Relaxed structures from a DFT study of the reaction PH3(g) + H* → PH2* + H2(g) (exchange with a surface group; the two bonds swap partners) at a surface Sn atom next to Ge on H-covered Ge(001)-2×1

They can include metastable forms and reference structures, such as a clean host or a free molecule. Learned potentials proposed many of the starting structures, and made any amorphous part.

A slab (Ge111H48Sn), relaxed in r2SCAN+rVV10 with the first 64 atoms held:
160
Lattice="16.001 0 0 0 16.001 0 0 0 27.5" pbc="T T F"
H 2 0.829 6
H 6 0.829 6
H 10.001 0.829 6
H 14.001 0.829 6
H 2 3.171 6
H 6 3.171 6
H 10.001 3.171 6
H 14.001 3.171 6
H 2 4.829 6
H 6 4.829 6
H 10.001 4.829 6
H 14.001 4.829 6
H 2 7.171 6
H 6 7.171 6
H 10.001 7.171 6
H 14.001 7.171 6
H 2 8.83 6
H 6 8.83 6
H 10.001 8.83 6
H 14.001 8.83 6
H 2 11.172 6
H 6 11.172 6
H 10.001 11.172 6
H 14.001 11.172 6
H 2 12.83 6
H 6 12.83 6
H 10.001 12.83 6
H 14.001 12.83 6
H 2 15.172 6
H 6 15.172 6
H 10.001 15.172 6
H 14.001 15.172 6
Ge 2 2 7
Ge 6 2 7
Ge 10.001 2 7
Ge 14.001 2 7
Ge 2 6 7
Ge 6 6 7
Ge 10.001 6 7
Ge 14.001 6 7
Ge 2 10.001 7
Ge 6 10.001 7
Ge 10.001 10.001 7
Ge 14.001 10.001 7
Ge 2 14.001 7
Ge 6 14.001 7
Ge 10.001 14.001 7
Ge 14.001 14.001 7
Ge 0 2 8.414
Ge 4 2 8.414
Ge 8.001 2 8.414
Ge 12.001 2 8.414
Ge 0 6 8.414
Ge 4 6 8.414
Ge 8.001 6 8.414
Ge 12.001 6 8.414
Ge 0 10.001 8.414
Ge 4 10.001 8.414
Ge 8.001 10.001 8.414
Ge 12.001 10.001 8.414
Ge 0 14.001 8.414
Ge 4 14.001 8.414
Ge 8.001 14.001 8.414
Ge 12.001 14.001 8.414
Ge 4.031 0 9.821
Ge 7.969 0 9.821
Ge 12.036 0 9.819
Ge 15.971 0 9.821
Ge 4.029 3.998 9.818
Ge 7.973 4.001 9.825
Ge 12.03 4.001 9.823
Ge 15.971 3.999 9.82
Ge 4.032 8 9.825
Ge 7.968 8 9.825
Ge 12.026 8 9.829
Ge 15.967 8.001 9.822
Ge 4.029 12.002 9.819
Ge 7.973 12 9.825
Ge 12.03 12 9.823
Ge 15.971 12.002 9.82
Ge 2.001 0 11.148
Ge 10.005 0 11.14
Ge 2 4 11.147
Ge 1.999 8.001 11.147
Ge 2 12.002 11.147
Ge 10.003 4.01 11.159
Ge 9.993 8.001 11.162
Ge 10.003 11.991 11.159
Ge 5.999 0 11.317
Ge 14.003 0 11.317
Ge 5.997 3.994 11.311
Ge 14.003 3.997 11.314
Ge 6.003 8.001 11.326
Ge 13.999 8.001 11.322
Ge 5.997 12.007 11.311
Ge 14.003 12.004 11.314
Ge 2.001 2 12.51
Ge 10.004 1.997 12.505
Ge 1.998 6 12.509
Ge 9.995 6.008 12.537
Ge 1.997 10.001 12.509
Ge 9.994 9.993 12.539
Ge 2.001 14.001 12.511
Ge 10.005 14.004 12.505
Ge 5.999 1.998 12.778
Ge 14.003 2 12.778
Ge 5.989 5.986 12.774
Ge 14.003 5.993 12.775
Ge 5.989 10.015 12.774
Ge 14.003 10.009 12.776
Ge 5.999 14.004 12.778
Ge 14.003 14.002 12.778
Ge 0.118 2 14.068
Ge 3.883 2 14.07
Ge 8.121 1.979 14.06
Ge 11.885 1.998 14.065
Ge 8.089 5.934 14.076
Ge 0.116 5.999 14.068
Ge 3.878 5.998 14.069
Ge 11.897 5.998 14.078
Ge 0.116 10.003 14.068
Ge 3.878 10.004 14.068
Ge 11.896 10.003 14.079
Ge 8.089 10.068 14.077
Ge 0.118 14.002 14.069
Ge 3.883 14.001 14.07
Ge 8.121 14.024 14.059
Ge 11.886 14.004 14.065
Ge 0.752 0.001 15.33
Ge 3.247 0.001 15.331
Ge 8.758 0 15.33
Ge 11.252 0 15.33
Ge 0.75 4 15.331
Ge 3.245 3.999 15.331
Ge 8.754 3.955 15.328
Ge 11.25 3.993 15.33
Ge 0.75 8.001 15.327
Ge 3.246 8.001 15.326
Ge 0.751 12.002 15.331
Ge 3.245 12.002 15.331
Ge 8.753 12.048 15.327
Ge 11.249 12.008 15.33
Ge 11.393 8 15.389
Sn 8.729 8.001 15.54
H 0.215 0 16.772
H 3.783 0.001 16.773
H 8.214 -0.001 16.769
H 11.79 0.001 16.771
H 0.212 3.999 16.772
H 3.782 4.002 16.773
H 8.217 3.963 16.77
H 11.781 3.984 16.774
H 0.216 8 16.77
H 3.782 8.002 16.769
H 12.077 8 16.766
H 0.213 12.001 16.773
H 3.783 12 16.773
H 8.215 12.042 16.768
H 11.78 12.018 16.775
H 8.122 7.998 17.15

A slab (Ge111H51PSn), relaxed in r2SCAN+rVV10 with the first 64 atoms held:
164
Lattice="16.001 0 0 0 16.001 0 0 0 27.5" pbc="T T F"
H 2 0.829 6
H 6 0.829 6
H 10.001 0.829 6
H 14.001 0.829 6
H 2 3.171 6
H 6 3.171 6
H 10.001 3.171 6
H 14.001 3.171 6
H 2 4.829 6
H 6 4.829 6
H 10.001 4.829 6
H 14.001 4.829 6
H 2 7.171 6
H 6 7.171 6
H 10.001 7.171 6
H 14.001 7.171 6
H 2 8.83 6
H 6 8.83 6
H 10.001 8.83 6
H 14.001 8.83 6
H 2 11.172 6
H 6 11.172 6
H 10.001 11.172 6
H 14.001 11.172 6
H 2 12.83 6
H 6 12.83 6
H 10.001 12.83 6
H 14.001 12.83 6
H 2 15.172 6
H 6 15.172 6
H 10.001 15.172 6
H 14.001 15.172 6
Ge 2 2 7
Ge 6 2 7
Ge 10.001 2 7
Ge 14.001 2 7
Ge 2 6 7
Ge 6 6 7
Ge 10.001 6 7
Ge 14.001 6 7
Ge 2 10.001 7
Ge 6 10.001 7
Ge 10.001 10.001 7
Ge 14.001 10.001 7
Ge 2 14.001 7
Ge 6 14.001 7
Ge 10.001 14.001 7
Ge 14.001 14.001 7
Ge 0 2 8.414
Ge 4 2 8.414
Ge 8.001 2 8.414
Ge 12.001 2 8.414
Ge 0 6 8.414
Ge 4 6 8.414
Ge 8.001 6 8.414
Ge 12.001 6 8.414
Ge 0 10.001 8.414
Ge 4 10.001 8.414
Ge 8.001 10.001 8.414
Ge 12.001 10.001 8.414
Ge 0 14.001 8.414
Ge 4 14.001 8.414
Ge 8.001 14.001 8.414
Ge 12.001 14.001 8.414
Ge 4.031 0 9.821
Ge 7.968 0 9.821
Ge 12.035 -0.001 9.817
Ge 15.971 -0.001 9.82
Ge 4.03 3.999 9.822
Ge 7.972 4.003 9.827
Ge 12.028 4.001 9.823
Ge 15.973 3.999 9.819
Ge 4.034 8 9.827
Ge 7.968 8 9.827
Ge 12.025 8 9.829
Ge 15.969 8 9.823
Ge 4.03 12.002 9.819
Ge 7.972 12 9.825
Ge 12.03 12 9.821
Ge 15.972 12.002 9.818
Ge 10.005 0 11.14
Ge 2.001 4.001 11.15
Ge 2 12.001 11.148
Ge 2 15.999 11.146
Ge 10.002 4.012 11.162
Ge 2 7.997 11.152
Ge 9.992 7.998 11.166
Ge 10.003 11.993 11.158
Ge 5.998 0.001 11.318
Ge 14.002 -0.001 11.314
Ge 5.997 4 11.32
Ge 14.003 3.995 11.309
Ge 6.003 7.996 11.334
Ge 13.999 8 11.319
Ge 5.996 12.006 11.314
Ge 14.004 12.007 11.308
Ge 1.998 1.998 12.508
Ge 10.005 1.997 12.504
Ge 2.004 5.998 12.519
Ge 9.988 6.007 12.548
Ge 1.997 10.001 12.51
Ge 9.997 9.995 12.536
Ge 2.001 14 12.511
Ge 10.004 14.004 12.506
Ge 5.999 1.999 12.781
Ge 14.002 1.997 12.773
Ge 5.989 5.989 12.798
Ge 14.003 5.99 12.769
Ge 5.988 10.012 12.78
Ge 14.004 10.013 12.766
Ge 5.999 14.004 12.781
Ge 14.003 14.002 12.776
Ge 0.114 1.996 14.065
Ge 3.878 1.997 14.068
Ge 8.123 1.979 14.06
Ge 11.888 1.995 14.063
Ge 8.091 5.936 14.105
Ge 0.111 5.996 14.063
Ge 3.877 5.996 14.096
Ge 11.902 5.996 14.073
Ge 0.111 10.006 14.063
Ge 3.874 10.002 14.074
Ge 11.904 10.008 14.071
Ge 8.094 10.07 14.077
Ge 0.117 14.001 14.068
Ge 3.881 14 14.073
Ge 8.122 14.024 14.063
Ge 11.887 14.004 14.065
Ge 0.749 -0.001 15.33
Ge 3.244 -0.001 15.332
Ge 8.761 0.002 15.33
Ge 11.255 0 15.33
Ge 8.765 3.948 15.335
Ge 0.738 3.996 15.326
Ge 3.23 3.987 15.335
Ge 11.26 3.991 15.33
Ge 0.73 8.002 15.32
Ge 3.223 8.005 15.333
Ge 0.746 12.001 15.331
Ge 3.241 12.002 15.335
Ge 8.758 12.048 15.329
Ge 11.255 12.008 15.331
Ge 11.418 8.004 15.379
Sn 8.76 8.013 15.542
H 0.211 0 16.771
H 3.779 0.003 16.775
H 8.219 0.003 16.77
H 11.793 0.001 16.772
H 8.241 3.925 16.781
H 0.199 3.993 16.767
H 3.745 3.956 16.783
H 11.794 3.981 16.773
H 0.192 8.004 16.761
H 3.72 8.029 16.788
H 12.104 8.005 16.755
H 0.207 12 16.771
H 3.777 12.001 16.777
H 8.221 12.037 16.771
H 11.787 12.017 16.774
H 8.217 8.07 17.174
P 5.978 6.201 17.626
H 5.845 7.448 18.286
H 5.003 5.565 18.439
H 7.063 5.786 18.44

A slab (Ge111H51PSn), relaxed in r2SCAN+rVV10 with the first 64 atoms held:
164
Lattice="16.001 0 0 0 16.001 0 0 0 27.5" pbc="T T F"
H 2 0.829 6
H 6 0.829 6
H 10.001 0.829 6
H 14.001 0.829 6
H 2 3.171 6
H 6 3.171 6
H 10.001 3.171 6
H 14.001 3.171 6
H 2 4.829 6
H 6 4.829 6
H 10.001 4.829 6
H 14.001 4.829 6
H 2 7.171 6
H 6 7.171 6
H 10.001 7.171 6
H 14.001 7.171 6
H 2 8.83 6
H 6 8.83 6
H 10.001 8.83 6
H 14.001 8.83 6
H 2 11.172 6
H 6 11.172 6
H 10.001 11.172 6
H 14.001 11.172 6
H 2 12.83 6
H 6 12.83 6
H 10.001 12.83 6
H 14.001 12.83 6
H 2 15.172 6
H 6 15.172 6
H 10.001 15.172 6
H 14.001 15.172 6
Ge 2 2 7
Ge 6 2 7
Ge 10.001 2 7
Ge 14.001 2 7
Ge 2 6 7
Ge 6 6 7
Ge 10.001 6 7
Ge 14.001 6 7
Ge 2 10.001 7
Ge 6 10.001 7
Ge 10.001 10.001 7
Ge 14.001 10.001 7
Ge 2 14.001 7
Ge 6 14.001 7
Ge 10.001 14.001 7
Ge 14.001 14.001 7
Ge 0 2 8.414
Ge 4 2 8.414
Ge 8.001 2 8.414
Ge 12.001 2 8.414
Ge 0 6 8.414
Ge 4 6 8.414
Ge 8.001 6 8.414
Ge 12.001 6 8.414
Ge 0 10.001 8.414
Ge 4 10.001 8.414
Ge 8.001 10.001 8.414
Ge 12.001 10.001 8.414
Ge 0 14.001 8.414
Ge 4 14.001 8.414
Ge 8.001 14.001 8.414
Ge 12.001 14.001 8.414
Ge 4.031 0 9.821
Ge 7.969 0 9.821
Ge 12.035 0 9.819
Ge 15.97 -0.001 9.82
Ge 4.029 3.999 9.82
Ge 7.973 4.002 9.826
Ge 12.029 4.001 9.825
Ge 15.972 4 9.82
Ge 4.034 8 9.826
Ge 7.968 8 9.826
Ge 12.026 8 9.829
Ge 15.969 8 9.824
Ge 4.029 12.002 9.819
Ge 7.973 12 9.825
Ge 12.031 12 9.823
Ge 15.971 12.002 9.819
Ge 10.004 0 11.141
Ge 1.999 12.001 11.148
Ge 1.999 15.999 11.146
Ge 2 4 11.15
Ge 10.002 4.011 11.163
Ge 2 7.999 11.151
Ge 9.993 7.999 11.165
Ge 10.004 11.992 11.159
Ge 5.999 0 11.316
Ge 14.002 -0.001 11.317
Ge 5.996 3.996 11.315
Ge 14.003 3.997 11.314
Ge 6.003 7.999 11.33
Ge 13.999 8 11.322
Ge 5.997 12.007 11.312
Ge 14.004 12.004 11.313
Ge 1.997 1.997 12.508
Ge 10.004 1.997 12.507
Ge 2 5.999 12.517
Ge 9.992 6.008 12.546
Ge 1.997 10.001 12.51
Ge 9.997 9.995 12.538
Ge 2.001 14 12.511
Ge 10.004 14.004 12.506
Ge 5.999 1.996 12.779
Ge 14.002 1.998 12.778
Ge 5.987 5.987 12.785
Ge 14.004 5.992 12.776
Ge 5.99 10.014 12.775
Ge 14.005 10.009 12.774
Ge 6 14.004 12.78
Ge 14.003 14.001 12.779
Ge 0.116 1.997 14.069
Ge 3.879 1.995 14.064
Ge 8.12 1.978 14.063
Ge 11.885 1.996 14.067
Ge 8.089 5.936 14.091
Ge 0.115 5.997 14.073
Ge 3.877 5.994 14.086
Ge 11.898 5.997 14.081
Ge 0.116 10.003 14.07
Ge 3.877 10.003 14.069
Ge 11.9 10.005 14.078
Ge 8.092 10.068 14.076
Ge 0.118 14.001 14.07
Ge 3.882 14 14.072
Ge 8.121 14.023 14.062
Ge 11.885 14.003 14.066
Ge 0.751 -0.001 15.332
Ge 3.246 -0.001 15.331
Ge 8.759 0 15.332
Ge 11.253 -0.001 15.332
Ge 0.746 3.995 15.333
Ge 3.24 3.985 15.333
Ge 8.756 3.952 15.334
Ge 11.253 3.991 15.335
Ge 0.746 8.001 15.331
Ge 3.243 8.006 15.331
Ge 0.75 12.001 15.333
Ge 3.245 12.001 15.333
Ge 8.755 12.046 15.329
Ge 11.251 12.009 15.333
Ge 11.402 8.002 15.388
Sn 8.74 8.008 15.545
H 3.784 0.004 16.773
H 11.791 -0.001 16.773
H 0.209 3.991 16.774
H 3.772 3.96 16.775
H 8.22 3.953 16.777
H 11.786 3.981 16.778
H 5.82 6.037 16.834
H 0.212 8.003 16.773
H 3.772 8.032 16.775
H 12.089 8.002 16.765
H 0.212 12.002 16.774
H 3.782 12.002 16.775
H 8.217 12.035 16.771
H 11.782 12.02 16.777
H 0.214 15.999 16.774
H 8.217 15.998 16.771
H 8.149 8.035 17.159
P 5.421 5.999 18.199
H 6.197 7.14 18.531
H 6.463 5.099 18.552

A slab (Ge111H51PSn), relaxed in r2SCAN+rVV10 with the first 64 atoms held:
164
Lattice="16.001 0 0 0 16.001 0 0 0 27.5" pbc="T T F"
H 2 0.829 6
H 6 0.829 6
H 10.001 0.829 6
H 14.001 0.829 6
H 2 3.171 6
H 6 3.171 6
H 10.001 3.171 6
H 14.001 3.171 6
H 2 4.829 6
H 6 4.829 6
H 10.001 4.829 6
H 14.001 4.829 6
H 2 7.171 6
H 6 7.171 6
H 10.001 7.171 6
H 14.001 7.171 6
H 2 8.83 6
H 6 8.83 6
H 10.001 8.83 6
H 14.001 8.83 6
H 2 11.172 6
H 6 11.172 6
H 10.001 11.172 6
H 14.001 11.172 6
H 2 12.83 6
H 6 12.83 6
H 10.001 12.83 6
H 14.001 12.83 6
H 2 15.172 6
H 6 15.172 6
H 10.001 15.172 6
H 14.001 15.172 6
Ge 2 2 7
Ge 6 2 7
Ge 10.001 2 7
Ge 14.001 2 7
Ge 2 6 7
Ge 6 6 7
Ge 10.001 6 7
Ge 14.001 6 7
Ge 2 10.001 7
Ge 6 10.001 7
Ge 10.001 10.001 7
Ge 14.001 10.001 7
Ge 2 14.001 7
Ge 6 14.001 7
Ge 10.001 14.001 7
Ge 14.001 14.001 7
Ge 0 2 8.414
Ge 4 2 8.414
Ge 8.001 2 8.414
Ge 12.001 2 8.414
Ge 0 6 8.414
Ge 4 6 8.414
Ge 8.001 6 8.414
Ge 12.001 6 8.414
Ge 0 10.001 8.414
Ge 4 10.001 8.414
Ge 8.001 10.001 8.414
Ge 12.001 10.001 8.414
Ge 0 14.001 8.414
Ge 4 14.001 8.414
Ge 8.001 14.001 8.414
Ge 12.001 14.001 8.414
Ge 4.031 0 9.821
Ge 7.968 0.001 9.82
Ge 12.036 0 9.818
Ge 15.972 0 9.821
Ge 4.028 3.998 9.818
Ge 7.973 4.001 9.824
Ge 12.031 4.001 9.823
Ge 15.971 3.999 9.82
Ge 4.033 8.001 9.826
Ge 7.969 8.001 9.826
Ge 12.026 8.001 9.829
Ge 15.967 8.001 9.823
Ge 4.029 12.002 9.819
Ge 7.973 11.999 9.825
Ge 12.03 11.999 9.824
Ge 15.971 12.001 9.82
Ge 2.001 0 11.149
Ge 10.004 0.001 11.139
Ge 1.999 4 11.148
Ge 1.999 8.001 11.149
Ge 2 12.001 11.148
Ge 10.003 4.008 11.157
Ge 9.994 8.003 11.165
Ge 10.003 11.99 11.161
Ge 5.998 0 11.317
Ge 14.004 0.001 11.316
Ge 5.995 3.993 11.31
Ge 14.004 3.997 11.314
Ge 6.003 8.001 11.328
Ge 13.999 8.001 11.323
Ge 5.997 12.007 11.313
Ge 14.003 12.003 11.315
Ge 2.001 2 12.512
Ge 10.004 1.997 12.506
Ge 1.997 6 12.511
Ge 9.995 6.006 12.535
Ge 1.998 10.001 12.511
Ge 9.997 9.994 12.546
Ge 2.001 14.001 12.512
Ge 10.002 14.005 12.502
Ge 5.999 1.997 12.779
Ge 14.004 1.999 12.778
Ge 5.987 5.985 12.772
Ge 14.004 5.993 12.776
Ge 5.991 10.015 12.778
Ge 14.003 10.008 12.78
Ge 5.999 14.003 12.78
Ge 14.005 14.002 12.776
Ge 0.118 2 14.07
Ge 3.882 1.999 14.072
Ge 8.121 1.977 14.061
Ge 11.886 1.997 14.066
Ge 8.088 5.929 14.07
Ge 0.116 5.999 14.071
Ge 3.877 5.997 14.07
Ge 11.896 5.996 14.075
Ge 0.117 10.002 14.071
Ge 3.878 10.003 14.071
Ge 11.898 10.004 14.09
Ge 8.091 10.068 14.084
Ge 0.118 14.001 14.071
Ge 3.882 14.001 14.072
Ge 8.122 14.024 14.061
Ge 11.885 14.006 14.057
Ge 0.752 0 15.332
Ge 3.247 0 15.333
Ge 8.76 0 15.33
Ge 11.254 -0.001 15.328
Ge 0.75 3.999 15.332
Ge 3.245 3.999 15.333
Ge 8.754 3.955 15.327
Ge 11.25 3.993 15.331
Ge 0.75 8.001 15.331
Ge 3.247 8 15.329
Ge 0.75 12.002 15.334
Ge 3.245 12.002 15.334
Ge 8.758 12.05 15.333
Ge 11.255 12.019 15.332
Ge 11.389 7.994 15.39
Sn 8.722 7.991 15.54
H 0.215 0 16.774
H 3.782 0.001 16.775
H 8.219 -0.001 16.77
H 0.214 3.998 16.774
H 3.782 4.001 16.775
H 8.217 3.966 16.769
H 11.781 3.987 16.775
H 0.216 8 16.773
H 3.784 8 16.771
H 12.076 7.982 16.766
H 0.213 12.001 16.775
H 3.782 12.002 16.775
H 8.221 12.046 16.776
H 11.795 12.054 16.772
H 11.793 15.997 16.769
H 8.108 7.975 17.147
H 10.07 10.083 17.839
P 10.856 9.843 18.998
H 10.323 8.538 19.167
H 9.886 10.428 19.856

A slab (Ge111H49PSn), relaxed in r2SCAN+rVV10 with the first 64 atoms held:
162
Lattice="16.001 0 0 0 16.001 0 0 0 27.5" pbc="T T F"
H 2 0.829 6
H 6 0.829 6
H 10.001 0.829 6
H 14.001 0.829 6
H 2 3.171 6
H 6 3.171 6
H 10.001 3.171 6
H 14.001 3.171 6
H 2 4.829 6
H 6 4.829 6
H 10.001 4.829 6
H 14.001 4.829 6
H 2 7.171 6
H 6 7.171 6
H 10.001 7.171 6
H 14.001 7.171 6
H 2 8.83 6
H 6 8.83 6
H 10.001 8.83 6
H 14.001 8.83 6
H 2 11.172 6
H 6 11.172 6
H 10.001 11.172 6
H 14.001 11.172 6
H 2 12.83 6
H 6 12.83 6
H 10.001 12.83 6
H 14.001 12.83 6
H 2 15.172 6
H 6 15.172 6
H 10.001 15.172 6
H 14.001 15.172 6
Ge 2 2 7
Ge 6 2 7
Ge 10.001 2 7
Ge 14.001 2 7
Ge 2 6 7
Ge 6 6 7
Ge 10.001 6 7
Ge 14.001 6 7
Ge 2 10.001 7
Ge 6 10.001 7
Ge 10.001 10.001 7
Ge 14.001 10.001 7
Ge 2 14.001 7
Ge 6 14.001 7
Ge 10.001 14.001 7
Ge 14.001 14.001 7
Ge 0 2 8.414
Ge 4 2 8.414
Ge 8.001 2 8.414
Ge 12.001 2 8.414
Ge 0 6 8.414
Ge 4 6 8.414
Ge 8.001 6 8.414
Ge 12.001 6 8.414
Ge 0 10.001 8.414
Ge 4 10.001 8.414
Ge 8.001 10.001 8.414
Ge 12.001 10.001 8.414
Ge 0 14.001 8.414
Ge 4 14.001 8.414
Ge 8.001 14.001 8.414
Ge 12.001 14.001 8.414
Ge 4.031 0 9.821
Ge 7.969 0 9.821
Ge 12.036 0 9.819
Ge 15.971 0 9.822
Ge 4.028 3.998 9.818
Ge 7.973 4.002 9.825
Ge 12.031 4.001 9.823
Ge 15.971 3.999 9.82
Ge 4.033 8.001 9.825
Ge 7.969 8.001 9.825
Ge 12.027 8 9.828
Ge 15.967 8.001 9.823
Ge 4.029 12.003 9.819
Ge 7.974 12 9.825
Ge 12.031 12 9.823
Ge 15.971 12.002 9.82
Ge 2.001 0 11.148
Ge 10.004 0 11.142
Ge 2 4 11.148
Ge 1.999 8.001 11.149
Ge 2 12.001 11.148
Ge 10.004 4.009 11.159
Ge 9.994 8.001 11.163
Ge 10.004 11.992 11.16
Ge 5.998 0 11.317
Ge 14.003 0 11.319
Ge 5.995 3.993 11.31
Ge 14.003 3.997 11.315
Ge 6.002 8.001 11.326
Ge 13.999 8 11.323
Ge 5.996 12.008 11.311
Ge 14.004 12.004 11.315
Ge 2.001 2 12.512
Ge 10.004 1.998 12.506
Ge 1.998 6 12.511
Ge 9.996 6.007 12.537
Ge 1.998 10.001 12.511
Ge 9.996 9.994 12.538
Ge 2.001 14.001 12.512
Ge 10.004 14.004 12.507
Ge 5.999 1.997 12.78
Ge 14.003 2 12.78
Ge 5.987 5.985 12.772
Ge 14.003 5.993 12.777
Ge 5.989 10.015 12.773
Ge 14.004 10.008 12.777
Ge 6.001 14.004 12.78
Ge 14.003 14.002 12.78
Ge 0.119 2 14.071
Ge 3.883 1.999 14.072
Ge 8.121 1.978 14.062
Ge 11.885 1.998 14.068
Ge 8.088 5.932 14.07
Ge 0.117 5.999 14.07
Ge 3.879 5.996 14.071
Ge 11.896 5.999 14.081
Ge 0.117 10.003 14.07
Ge 3.879 10.004 14.07
Ge 11.898 10.005 14.082
Ge 8.089 10.07 14.074
Ge 0.119 14.002 14.07
Ge 3.883 14.001 14.072
Ge 8.122 14.022 14.063
Ge 11.885 14.003 14.068
Ge 0.752 0 15.332
Ge 3.248 -0.001 15.333
Ge 8.758 0 15.331
Ge 11.252 0 15.332
Ge 0.751 3.999 15.332
Ge 3.246 3.998 15.334
Ge 8.752 3.957 15.327
Ge 11.248 3.994 15.334
Ge 0.751 8.001 15.329
Ge 3.248 8.001 15.328
Ge 0.751 12.002 15.333
Ge 3.246 12.002 15.334
Ge 8.753 12.045 15.332
Ge 11.249 12.009 15.336
Ge 11.392 8.002 15.39
Sn 8.721 8.002 15.543
H 0.216 -0.001 16.774
H 3.783 0 16.775
H 8.216 0.001 16.77
H 11.789 0.002 16.774
H 0.214 3.998 16.774
H 3.783 4.002 16.775
H 8.214 3.966 16.769
H 11.778 3.986 16.779
H 0.219 8 16.772
H 3.778 8.003 16.773
H 12.075 7.999 16.769
H 0.214 12.002 16.774
H 3.782 12 16.776
H 8.213 12.035 16.772
H 11.781 12.02 16.779
H 6.5 7.77 17.454
P 7.806 8.121 17.901
H 8.15 6.765 18.161
